Relaxed surfaces of Pt5SiTi (P4/mmm)

Miller indices refer to the conventional cell with roughly a = 3.9 Å, c = 6.8 Å. A slab's termination, or an adsorbate's site, needn't be the most stable one. Unless it was free, the lattice is the bulk crystal's, which may come from another functional.

A (001) slab (20 Pt, 4 Si and 4 Ti atoms), relaxed in RPBE:
28
Lattice="5.6548 0 0 0 5.6548 0 0 0 28.5393" pbc="T T F"
Si 0 0 7.643
Pt 1.45 1.45 8.853
Pt 4.205 1.45 8.853
Pt 1.45 4.205 8.853
Pt 4.205 4.205 8.853
Pt 0 0 10.8
Ti 2.827 0 10.751
Ti 0 2.827 10.751
Pt 2.827 2.827 10.805
Pt 1.412 1.412 12.782
Pt 4.243 1.412 12.782
Pt 1.412 4.243 12.782
Pt 4.243 4.243 12.782
Si 0 0 14.28
Si 2.827 2.827 14.26
Pt 1.416 1.416 15.757
Pt 4.239 1.416 15.757
Pt 1.416 4.239 15.757
Pt 4.239 4.239 15.757
Pt 0 0 17.734
Pt 2.827 2.827 17.739
Ti 2.827 0 17.788
Ti 0 2.827 17.788
Pt 1.378 1.378 19.686
Pt 4.277 1.378 19.686
Pt 1.378 4.277 19.686
Pt 4.277 4.277 19.686
Si 2.827 2.827 20.897

A (001) slab with O added as an adsorbate (1 O, 20 Pt, 4 Si and 4 Ti atoms), relaxed in RPBE with the first 23 atoms held:
29
Lattice="5.6548 0 0 0 5.6548 0 0 0 28.5393" pbc="T T F"
Si 0 0 6.393
Pt 1.45 1.45 7.603
Pt 4.205 1.45 7.603
Pt 1.45 4.205 7.603
Pt 4.205 4.205 7.603
Pt 0 0 9.55
Ti 2.827 0 9.501
Ti 0 2.827 9.501
Pt 2.827 2.827 9.555
Pt 1.412 1.412 11.532
Pt 4.243 1.412 11.532
Pt 1.412 4.243 11.532
Pt 4.243 4.243 11.532
Si 0 0 13.03
Si 2.827 2.827 13.01
Pt 1.416 1.416 14.507
Pt 4.239 1.416 14.507
Pt 1.416 4.239 14.507
Pt 4.239 4.239 14.507
Pt 0 0 16.484
Ti 2.827 0 16.538
Ti 0 2.827 16.538
Pt 2.827 2.827 16.489
Pt 1.393 1.394 18.408
Pt 4.261 1.394 18.408
Pt 1.394 4.261 18.407
Pt 4.261 4.261 18.408
Si 2.827 2.827 19.785
O 2.827 2.828 21.343

A (001) slab with CO added as an adsorbate (1 C, 1 O, 20 Pt, 4 Si and 4 Ti atoms), relaxed in RPBE with the first 23 atoms held:
30
Lattice="5.6548 0 0 0 5.6548 0 0 0 28.5393" pbc="T T F"
Si 0 0 6.393
Pt 1.45 1.45 7.603
Pt 4.205 1.45 7.603
Pt 1.45 4.205 7.603
Pt 4.205 4.205 7.603
Pt 0 0 9.55
Ti 2.827 0 9.501
Ti 0 2.827 9.501
Pt 2.827 2.827 9.555
Pt 1.412 1.412 11.532
Pt 4.243 1.412 11.532
Pt 1.412 4.243 11.532
Pt 4.243 4.243 11.532
Si 0 0 13.03
Si 2.827 2.827 13.01
Pt 1.416 1.416 14.507
Pt 4.239 1.416 14.507
Pt 1.416 4.239 14.507
Pt 4.239 4.239 14.507
Pt 0 0 16.484
Ti 2.827 0 16.538
Ti 0 2.827 16.538
Pt 2.827 2.827 16.489
Pt 1.397 4.296 18.412
Pt 4.258 4.296 18.412
Pt 1.391 1.442 18.559
Pt 4.263 1.442 18.559
Si 2.828 2.962 19.776
C 0.001 0.947 20
O 0 0.695 21.15

A (001) slab with CO added as an adsorbate (1 C, 1 O, 20 Pt, 4 Si and 4 Ti atoms), relaxed in RPBE with the first 23 atoms held:
30
Lattice="5.6548 0 0 0 5.6548 0 0 0 28.5393" pbc="T T F"
Si 0 0 6.393
Pt 1.45 1.45 7.603
Pt 4.205 1.45 7.603
Pt 1.45 4.205 7.603
Pt 4.205 4.205 7.603
Pt 0 0 9.55
Ti 2.827 0 9.501
Ti 0 2.827 9.501
Pt 2.827 2.827 9.555
Pt 1.412 1.412 11.532
Pt 4.243 1.412 11.532
Pt 1.412 4.243 11.532
Pt 4.243 4.243 11.532
Si 0 0 13.03
Si 2.827 2.827 13.01
Pt 1.416 1.416 14.507
Pt 4.239 1.416 14.507
Pt 1.416 4.239 14.507
Pt 4.239 4.239 14.507
Pt 0 0 16.484
Ti 2.827 0 16.538
Ti 0 2.827 16.538
Pt 2.827 2.827 16.489
Pt 1.383 1.383 18.484
Pt 4.272 1.383 18.484
Pt 1.383 4.272 18.484
Pt 4.272 4.272 18.484
C 0 0 19.71
Si 2.827 2.827 19.73
O 0 0 20.907

A (001) slab with CO added as an adsorbate (1 C, 1 O, 20 Pt, 4 Si and 4 Ti atoms), relaxed in RPBE with the first 23 atoms held:
30
Lattice="5.6548 0 0 0 5.6548 0 0 0 28.5393" pbc="T T F"
Si 0 0 6.393
Pt 1.45 1.45 7.603
Pt 4.205 1.45 7.603
Pt 1.45 4.205 7.603
Pt 4.205 4.205 7.603
Pt 0 0 9.55
Ti 2.827 0 9.501
Ti 0 2.827 9.501
Pt 2.827 2.827 9.555
Pt 1.412 1.412 11.532
Pt 4.243 1.412 11.532
Pt 1.412 4.243 11.532
Pt 4.243 4.243 11.532
Si 0 0 13.03
Si 2.827 2.827 13.01
Pt 1.416 1.416 14.507
Pt 4.239 1.416 14.507
Pt 1.416 4.239 14.507
Pt 4.239 4.239 14.507
Pt 0 0 16.484
Ti 2.827 0 16.538
Ti 0 2.827 16.538
Pt 2.827 2.827 16.489
Pt 1.378 1.378 18.433
Pt 4.277 1.378 18.433
Pt 1.378 4.277 18.432
Pt 4.277 4.277 18.432
Si 2.827 2.827 19.62
C 2.827 2.838 21.468
O 2.827 2.847 22.627
